Relaxed structures: P42/nmc Nb4O5(101) on P63/mmc Mg(10-10)

2 cells of Nb4O5(101) on 7 of Mg(10-10), with [11-1] along [1-211]; the film is strained by +3.6% and +2.0% in the plane and −2.1% along its normal. The learned potential PET-MAD placed the film on the substrate, for up to three pairs of terminations. DFT then relaxed up to 6 Å on each side of the interface, with the rest of the substrate held and the rest of the film rigid, and the same atoms of each slab alone.

The interface (70 Mg, 48 Nb and 60 O atoms), relaxed in r2SCAN+rVV10:
178
Lattice="-9.4253 5.2365 0 -3.1418 -10.473 0 0 0 38.4" pbc="T T F"
Mg -9.429 -6.548 7.056
Mg -6.287 -6.548 7.056
Mg -3.146 -6.548 7.056
Mg -9.429 -1.312 7.056
Mg -6.287 -1.312 7.056
Mg -3.146 -1.312 7.056
Mg -9.429 3.925 7.056
Mg -4.717 -9.166 7.82
Mg -11 -3.93 7.82
Mg -7.858 -3.93 7.82
Mg -4.717 -3.93 7.82
Mg -1.575 -3.93 7.82
Mg -7.858 1.307 7.82
Mg -4.717 1.307 7.82
Mg -7.857 -6.546 9.746
Mg -4.716 -6.546 9.746
Mg -10.999 -1.31 9.746
Mg -7.857 -1.31 9.746
Mg -4.716 -1.31 9.746
Mg -1.574 -1.31 9.746
Mg -7.857 3.927 9.746
Mg -3.144 -9.163 10.598
Mg -9.427 -3.927 10.598
Mg -6.285 -3.927 10.598
Mg -3.144 -3.927 10.598
Mg -9.427 1.31 10.598
Mg -6.285 1.31 10.598
Mg -3.144 1.31 10.598
Mg -9.425 -6.546 12.452
Mg -6.284 -6.546 12.452
Mg -3.142 -6.546 12.452
Mg -9.425 -1.309 12.452
Mg -6.284 -1.309 12.452
Mg -3.142 -1.309 12.452
Mg -9.425 3.927 12.452
Mg -4.713 -9.164 13.359
Mg -10.996 -3.927 13.359
Mg -7.854 -3.927 13.359
Mg -4.713 -3.927 13.359
Mg -1.571 -3.927 13.359
Mg -7.854 1.309 13.359
Mg -4.713 1.309 13.359
Mg -4.808 -6.601 15.042
Mg -7.933 -6.558 15.121
Mg -4.711 -1.272 15.223
Mg -11.037 -1.241 15.184
Mg -1.543 -1.23 15.16
Mg -7.829 4.008 15.209
Mg -7.791 -1.247 15.686
Mg -9.384 1.442 15.747
Mg -6.239 -3.999 16.011
Mg -9.482 -3.769 16.046
Mg -3.158 1.259 16.231
Mg -3.178 -9.205 16.343
Mg -3.017 -3.714 16.425
Mg -6.349 1.458 16.692
Mg -3.459 -6.452 17.586
Mg -6.494 -6.601 17.728
Mg -9.452 -6.064 17.962
Mg -10.126 -0.032 17.998
Mg -8.987 3.136 18.063
Mg -5.175 -2.069 18.229
Mg -2.318 -1.03 18.206
Mg -7.836 -3.647 18.586
Mg -10.828 -2.655 19.028
O -0.578 -0.775 19.087
Mg -7.558 -0.394 19.331
Mg -4.725 -8.387 19.356
Mg -4.458 0.993 19.358
Mg -4.077 -4.77 19.829
Mg -6.927 2.509 20.293
O -7.887 -4.253 20.442
Nb -7.066 -6.324 20.601
Nb -10.225 1.395 20.578
Nb -9.37 4.815 20.912
Nb -9.979 -4.614 21.015
O -2.779 -3.852 21.016
O -10.269 -2.584 21.033
Nb -3.766 -1.925 20.985
O -8.738 2.742 21.042
O -4.303 -9.263 21.118
O -5.515 -5.063 21.116
Nb -6.252 -2.919 21.052
O -7.488 -1.326 21.125
O -3.935 0.107 21.149
O -9.048 -6.556 21.172
Nb -9.404 -0.652 21.914
Nb -6.219 -8.526 22.014
Nb -2.725 -8.08 22.008
Nb -5.894 -0.153 22.033
O -4.577 -7.381 22.797
O -1.916 -6.237 22.756
O -7.77 0.51 22.787
O -5.049 1.646 22.811
O -9.72 4.242 22.82
O -9.272 -4.771 22.903
O -6.573 -3.65 22.906
O -3.016 -2.145 22.856
Nb -8.4 -6.74 23.15
Nb -5.811 -5.685 23.108
Nb -2.152 -4.125 23.089
Nb -9.008 2.194 23.117
Nb -11.324 -4.848 23.606
Nb -5.057 -2.238 23.614
O -4.225 -4.289 23.89
O -8.941 -1.682 23.921
O -2.663 0.942 23.936
O -7.374 3.533 23.883
Nb -8.112 -3.746 24.282
Nb -1.826 -1.142 24.25
Nb -4.153 -8.199 24.7
Nb -11.028 -1.885 24.685
Nb -7.327 -0.341 24.689
Nb -4.757 0.726 24.704
O -3.444 -10.25 24.984
O -5.404 -6.523 25.037
O -1.842 -5.036 25.017
O -10.146 -3.849 25
O -6.579 -2.376 25.003
O -3.86 -1.239 24.987
O -8.566 1.336 25.03
O -8.113 -7.665 25.056
Nb -7.271 -5.863 25.825
Nb -3.837 -5.268 25.834
Nb -0.988 -3.244 25.825
Nb -6.978 2.586 25.834
O -9.282 -6.08 26.637
O -5.689 -4.596 26.636
O -2.998 -3.462 26.637
O -8.831 3.259 26.636
O -4.489 -8.753 26.672
O -10.405 -2.06 26.676
O -7.63 -0.898 26.672
O -4.121 0.559 26.676
Nb -9.475 -4.011 26.943
Nb -6.948 -2.961 26.938
Nb -3.192 -1.393 26.943
Nb -0.664 -0.343 26.938
Nb -3.016 -7.325 27.349
Nb -6.158 0.529 27.349
O -6.91 -6.754 27.813
O -11.542 -4.339 27.786
O -5.259 -1.721 27.786
O -10.052 1.101 27.813
Nb -9.197 -1.032 28.024
Nb -2.914 1.586 28.024
Nb -8.957 -6.955 28.574
Nb -5.311 -5.442 28.575
Nb -2.674 -4.337 28.574
Nb -8.453 2.413 28.575
O -4.568 -7.479 28.765
O -11.232 -1.083 28.761
O -7.709 0.376 28.765
O -4.949 1.535 28.761
O -9.207 -4.889 28.912
O -6.53 -3.761 28.908
O -2.924 -2.271 28.912
O -9.672 4.094 28.908
Nb -11.249 -5.045 29.611
Nb -8.404 -3.005 29.639
Nb -4.965 -2.427 29.611
Nb -2.121 -0.387 29.639
O -3.632 -9.721 30.534
O -10.36 -3.348 30.51
O -6.773 -1.866 30.534
O -4.077 -0.73 30.51
Nb -4.818 -8.129 30.602
O -8.383 -7.234 30.612
O -5.556 -6.043 30.607
O -2.1 -4.616 30.612
Nb -10.616 -1.377 30.601
Nb -7.959 -0.274 30.602
Nb -4.332 1.241 30.601
O -8.698 1.812 30.607
Nb -3.952 -5.035 31.009
Nb -7.094 2.82 31.009
O -3.188 -6.89 31.42
O -6.33 0.964 31.42

The strained slab of P42/nmc Nb4O5(101) alone (48 Nb and 60 O atoms), relaxed in r2SCAN+rVV10:
108
Lattice="-9.4253 5.2365 0 -3.1418 -10.473 0 0 0 25.6" pbc="T T F"
O -7.845 -4.298 7.028
O -1.563 -1.679 7.029
Nb -7.119 -6.072 7.602
Nb -10.261 1.783 7.601
Nb -9.898 -4.572 8.008
Nb -6.198 -3.028 8.007
Nb -3.615 -1.954 8.008
Nb -9.339 4.827 8.008
O -4.262 -9.291 8.091
O -8.918 -6.549 8.085
O -5.508 -5.154 8.097
O -2.634 -3.931 8.085
O -10.139 -2.581 8.097
O -7.404 -1.437 8.091
O -3.855 0.038 8.096
O -8.65 2.7 8.096
Nb -6.069 -8.808 8.933
Nb -9.211 -0.954 8.934
Nb -2.68 -8.081 8.963
Nb -5.822 -0.226 8.963
O -4.567 -7.365 9.708
O -11.267 -0.983 9.705
O -7.708 0.489 9.708
O -4.984 1.636 9.705
O -9.272 -4.77 9.865
O -6.511 -3.612 9.859
O -2.988 -2.152 9.864
O -9.653 4.242 9.859
Nb -8.376 -6.744 10.098
Nb -5.784 -5.666 10.104
Nb -2.092 -4.126 10.098
Nb -8.925 2.189 10.103
Nb -11.309 -4.815 10.58
Nb -5.025 -2.197 10.58
O -4.168 -4.34 10.849
O -8.941 -1.559 10.817
O -2.658 1.059 10.817
O -7.31 3.514 10.849
Nb -8.063 -3.768 11.28
Nb -1.78 -1.15 11.28
Nb -4.106 -8.151 11.665
Nb -11.032 -1.871 11.664
Nb -7.248 -0.296 11.665
Nb -4.748 0.747 11.663
O -3.435 -10.217 11.96
O -8.078 -7.642 12.005
O -5.38 -6.507 12.006
O -1.794 -5.024 12.005
O -10.092 -3.816 11.96
O -6.577 -2.363 11.96
O -3.809 -1.197 11.96
O -8.522 1.348 12.006
Nb -7.24 -5.831 12.802
Nb -3.806 -5.237 12.81
Nb -10.382 2.023 12.802
Nb -6.947 2.618 12.81
O -4.458 -8.722 13.649
O -9.251 -6.049 13.614
O -5.658 -4.565 13.613
O -2.968 -3.431 13.614
O -7.6 -0.867 13.649
O -8.8 3.29 13.613
O -10.374 -2.028 13.653
O -4.09 0.59 13.653
Nb -9.445 -3.98 13.919
Nb -6.917 -2.93 13.915
Nb -3.161 -1.362 13.919
Nb -0.633 -0.312 13.915
Nb -2.986 -7.294 14.326
Nb -6.127 0.56 14.326
O -6.88 -6.723 14.79
O -11.511 -4.308 14.763
O -5.228 -1.69 14.763
O -10.021 1.132 14.79
Nb -6.025 -8.856 15.001
Nb -9.166 -1.001 15.001
Nb -8.927 -6.924 15.551
Nb -5.28 -5.411 15.552
Nb -2.643 -4.306 15.551
Nb -8.422 2.444 15.552
O -4.537 -7.448 15.742
O -11.202 -1.052 15.737
O -7.679 0.407 15.742
O -4.918 1.566 15.737
O -9.177 -4.858 15.889
O -6.499 -3.729 15.885
O -2.893 -2.24 15.889
O -9.641 4.125 15.885
Nb -11.218 -5.014 16.588
Nb -8.373 -2.974 16.616
Nb -4.934 -2.396 16.588
Nb -2.09 -0.355 16.616
O -3.601 -9.69 17.51
O -10.329 -3.317 17.487
O -6.743 -1.835 17.51
O -4.046 -0.699 17.487
Nb -4.787 -8.097 17.578
O -8.352 -7.203 17.589
O -5.526 -6.012 17.584
O -2.069 -4.585 17.589
Nb -10.585 -1.346 17.578
Nb -7.929 -0.243 17.578
Nb -4.301 1.273 17.578
O -8.667 1.843 17.584
Nb -3.922 -5.003 17.985
Nb -7.063 2.851 17.985
O -3.157 -6.859 18.396
O -6.299 0.995 18.396

The interface (70 Mg, 48 Nb and 60 O atoms), relaxed in r2SCAN+rVV10:
178
Lattice="-9.4253 5.2365 0 -3.1418 -10.473 0 0 0 38.4" pbc="T T F"
Mg -9.429 -6.548 7.405
Mg -6.287 -6.548 7.405
Mg -3.146 -6.548 7.405
Mg -9.429 -1.312 7.405
Mg -6.287 -1.312 7.405
Mg -3.146 -1.312 7.405
Mg -9.429 3.925 7.405
Mg -4.717 -9.166 8.168
Mg -11 -3.93 8.168
Mg -7.858 -3.93 8.168
Mg -4.717 -3.93 8.168
Mg -1.575 -3.93 8.168
Mg -7.858 1.307 8.168
Mg -4.717 1.307 8.168
Mg -7.857 -6.546 10.095
Mg -4.716 -6.546 10.095
Mg -10.999 -1.31 10.095
Mg -7.857 -1.31 10.095
Mg -4.716 -1.31 10.095
Mg -1.574 -1.31 10.095
Mg -7.857 3.927 10.095
Mg -3.144 -9.163 10.947
Mg -9.427 -3.927 10.947
Mg -6.285 -3.927 10.947
Mg -3.144 -3.927 10.947
Mg -9.427 1.31 10.947
Mg -6.285 1.31 10.947
Mg -3.144 1.31 10.947
Mg -9.425 -6.546 12.801
Mg -6.284 -6.546 12.801
Mg -3.142 -6.546 12.801
Mg -9.425 -1.309 12.801
Mg -6.284 -1.309 12.801
Mg -3.142 -1.309 12.801
Mg -9.425 3.927 12.801
Mg -4.713 -9.164 13.708
Mg -10.996 -3.927 13.708
Mg -7.854 -3.927 13.708
Mg -4.713 -3.927 13.708
Mg -1.571 -3.927 13.708
Mg -7.854 1.309 13.708
Mg -4.713 1.309 13.708
Mg -1.512 -1.308 15.413
Mg -4.713 -1.322 15.503
Mg -7.763 3.976 15.452
Mg -7.855 -6.521 15.57
Mg -7.833 -1.388 15.6
Mg -10.961 -1.281 15.569
Mg -4.747 -6.478 15.838
Mg -3.207 -9.106 16.334
Mg -3.14 1.346 16.345
Mg -3.151 -3.941 16.449
Mg -6.321 1.326 16.365
Mg -9.442 1.391 16.445
Mg -9.727 -3.819 17.01
Mg -6.642 -4.159 17.139
Mg -2.896 -1.293 18.002
Mg -9.106 4.161 18.022
Mg -6.069 -1.367 18.306
Mg -9.099 -6.31 18.505
Mg -9.074 -1.076 18.456
Mg -2.564 -6.92 18.567
Mg -4.717 1.086 18.891
Mg -4.591 -9.133 19.084
Mg -7.781 1.675 19.069
Mg -4.507 -4.344 19.248
Mg -1.562 -3.755 19.212
Mg -6.08 -6.761 19.466
Nb -10.61 -4.383 20.427
Mg -7.34 -3.243 20.373
Nb -4.139 -1.69 20.628
Mg -0.918 -0.934 20.608
O -4.805 -5.771 20.88
O -3.172 -9.589 20.967
O -7.378 -6.936 21.008
O -9.223 -2.999 20.95
O -6.182 -1.718 21.01
O -10.545 0.875 21.033
O -7.695 1.976 21.005
O -2.717 -0.258 21.104
Nb -3.72 -7.534 21.444
Nb -10.149 -1.123 21.433
Nb -6.651 0.252 21.516
Nb -3.669 1.566 21.574
Nb -9.567 -6.716 21.745
Nb -3.23 -4.068 21.902
O -7.055 -3.853 22.28
O -2.525 -6.112 22.38
Nb -6.244 -5.924 22.447
O -5.546 1.736 22.395
Nb -9.272 1.837 22.404
O -0.708 -1.274 22.505
Nb -11.796 -5.078 22.93
Nb -9.126 -3.978 22.896
Nb -5.511 -2.49 22.926
Nb -2.759 -1.336 22.988
O -3.546 -8.615 23.247
O -8.294 -5.973 23.153
O -4.726 -4.518 23.166
O -1.914 -3.362 23.212
O -9.377 -1.911 23.212
O -7.793 3.339 23.156
O -6.679 -0.806 23.289
O -3.034 0.704 23.358
Nb -8.533 -0.121 24.008
Nb -5.38 -7.943 24.051
Nb -11.38 -2.136 24.122
Nb -5.08 0.482 24.16
O -3.807 -6.739 24.876
O -8.501 -4.153 24.868
O -5.766 -3.027 24.895
O -2.21 -1.58 24.938
O -10.5 -0.369 24.857
O -6.949 1.095 24.867
O -4.221 2.262 24.884
O -8.887 4.838 24.889
Nb -7.616 -6.13 25.185
Nb -5.058 -5.07 25.192
Nb -1.291 -3.516 25.214
Nb -8.175 2.783 25.184
Nb -10.524 -4.255 25.637
Nb -4.238 -1.667 25.661
O -4.982 -8.957 25.985
O -9.697 -6.34 25.954
O -3.414 -3.721 25.954
O -8.123 -1.102 25.985
Nb -7.3 -3.172 26.284
Nb -1.017 -0.554 26.284
Nb -3.355 -7.622 26.756
Nb -10.204 -1.309 26.756
Nb -6.497 0.233 26.756
Nb -3.92 1.31 26.756
O -12.065 -4.407 27.04
O -9.329 -3.256 27.035
O -5.782 -1.789 27.04
O -3.045 -0.637 27.035
O -7.298 -7.078 27.093
O -4.603 -5.943 27.092
O -10.44 0.776 27.093
O -7.744 1.912 27.092
Nb -6.469 -5.254 27.825
Nb -9.611 2.601 27.825
Nb -3.019 -4.679 27.872
Nb -6.161 3.176 27.872
O -8.476 -5.455 28.595
O -4.9 -3.978 28.598
O -2.193 -2.836 28.595
O -8.042 3.877 28.598
O -3.744 -8.176 28.734
O -9.532 -1.435 28.739
O -6.886 -0.322 28.734
O -3.248 1.183 28.739
Nb -12.264 -4.885 29.068
Nb -8.823 -3.448 29.064
Nb -5.981 -2.267 29.068
Nb -2.539 -0.83 29.064
Nb -2.191 -6.756 29.551
O -10.797 -3.562 29.566
O -4.514 -0.944 29.566
Nb -5.333 1.099 29.551
O -6.199 -5.901 29.978
O -9.341 1.954 29.978
Nb -5.181 -8.436 30.153
Nb -8.322 -0.582 30.153
Nb -8.119 -6.515 30.363
Nb -4.414 -4.974 30.368
Nb -1.836 -3.897 30.363
Nb -7.556 2.881 30.368
O -7.186 -8.211 30.841
O -3.896 -6.848 30.841
O -10.328 -0.356 30.841
O -7.038 1.007 30.841
O -8.486 -4.413 30.946
O -2.202 -1.794 30.946
O -5.55 -3.205 30.96
O -8.692 4.649 30.96
Nb -7.398 -2.88 31.337
Nb -1.115 -0.262 31.337

The strained slab of P42/nmc Nb4O5(101) alone (48 Nb and 60 O atoms), relaxed in r2SCAN+rVV10:
108
Lattice="-9.4253 5.2365 0 -3.1418 -10.473 0 0 0 24" pbc="T T F"
Nb -10.088 -4.223 6.666
Nb -3.766 -1.59 6.667
O -11.976 -3.837 6.993
O -9.012 -2.667 7.025
O -5.622 -1.247 7.023
O -2.697 0.016 6.997
O -7.146 -6.736 7.126
O -4.154 -5.476 7.122
O -10.302 1.119 7.129
O -7.281 2.387 7.127
Nb -6.202 -8.476 7.614
Nb -3.61 -7.377 7.615
Nb -9.275 -0.564 7.598
Nb -6.84 0.461 7.597
Nb -9.133 -6.567 7.833
Nb -2.842 -3.944 7.835
O -1.952 -6.304 8.171
O -4.992 1.587 8.166
Nb -5.857 -5.604 8.361
O -6.665 -3.542 8.439
O -0.393 -0.893 8.411
Nb -8.995 2.25 8.381
Nb -11.497 -4.825 8.917
Nb -8.657 -3.632 8.918
Nb -5.214 -2.198 8.915
Nb -2.363 -1.022 8.918
O -7.957 -5.67 9.239
O -4.279 -4.15 9.247
O -1.66 -3.044 9.242
O -7.435 3.702 9.248
O -3.133 -8.356 9.386
O -9.008 -1.632 9.368
O -6.283 -0.483 9.367
O -2.715 0.966 9.386
Nb -5.022 -7.668 10.078
Nb -8.164 0.189 10.086
Nb -11.012 -1.81 10.196
Nb -4.737 0.804 10.194
O -7.02 -7.885 10.892
O -3.454 -6.409 10.895
O -11.688 -5.309 10.925
O -8.144 -3.845 10.926
O -5.413 -2.693 10.922
O -1.867 -1.23 10.929
O -10.163 -0.025 10.897
O -6.596 1.45 10.898
Nb -7.26 -5.805 11.215
Nb -4.686 -4.731 11.214
Nb -0.975 -3.183 11.22
Nb -7.83 3.125 11.218
Nb -10.174 -3.92 11.672
Nb -3.897 -1.304 11.671
O -4.627 -8.64 12.016
O -9.342 -6.022 11.985
O -3.059 -3.404 11.985
O -7.769 -0.785 12.016
Nb -6.946 -2.855 12.315
Nb -0.662 -0.236 12.315
Nb -3.001 -7.305 12.787
Nb -9.849 -0.991 12.787
Nb -6.143 0.55 12.787
Nb -3.566 1.627 12.787
O -6.944 -6.761 13.124
O -4.248 -5.625 13.123
O -11.711 -4.09 13.071
O -8.974 -2.938 13.066
O -5.427 -1.472 13.071
O -2.691 -0.32 13.066
O -10.086 1.094 13.124
O -7.39 2.229 13.123
Nb -8.948 -6.98 13.903
Nb -6.115 -4.937 13.855
Nb -2.665 -4.362 13.903
Nb -9.257 2.918 13.855
O -8.122 -5.137 14.626
O -4.546 -3.661 14.629
O -1.839 -2.519 14.626
O -7.687 4.194 14.629
O -3.389 -7.859 14.765
O -9.177 -1.118 14.77
O -6.531 -0.004 14.765
O -2.894 1.501 14.77
Nb -11.91 -4.568 15.098
Nb -8.468 -3.131 15.095
Nb -5.627 -1.949 15.098
Nb -2.185 -0.513 15.095
O -10.443 -3.245 15.597
Nb -11.262 -1.202 15.582
O -4.159 -0.626 15.597
Nb -4.978 1.416 15.582
O -5.845 -5.583 16.009
O -8.987 2.271 16.009
Nb -4.826 -8.119 16.184
Nb -7.968 -0.264 16.184
Nb -7.765 -6.198 16.394
Nb -4.059 -4.657 16.399
Nb -1.481 -3.58 16.394
Nb -7.201 3.198 16.399
O -6.831 -7.893 16.872
O -3.542 -6.53 16.872
O -9.973 -0.039 16.872
O -6.684 1.324 16.872
O -11.479 -5.506 16.991
O -8.131 -4.096 16.977
O -5.195 -2.888 16.991
O -1.848 -1.477 16.977
Nb -7.044 -2.563 17.368
Nb -0.76 0.055 17.368
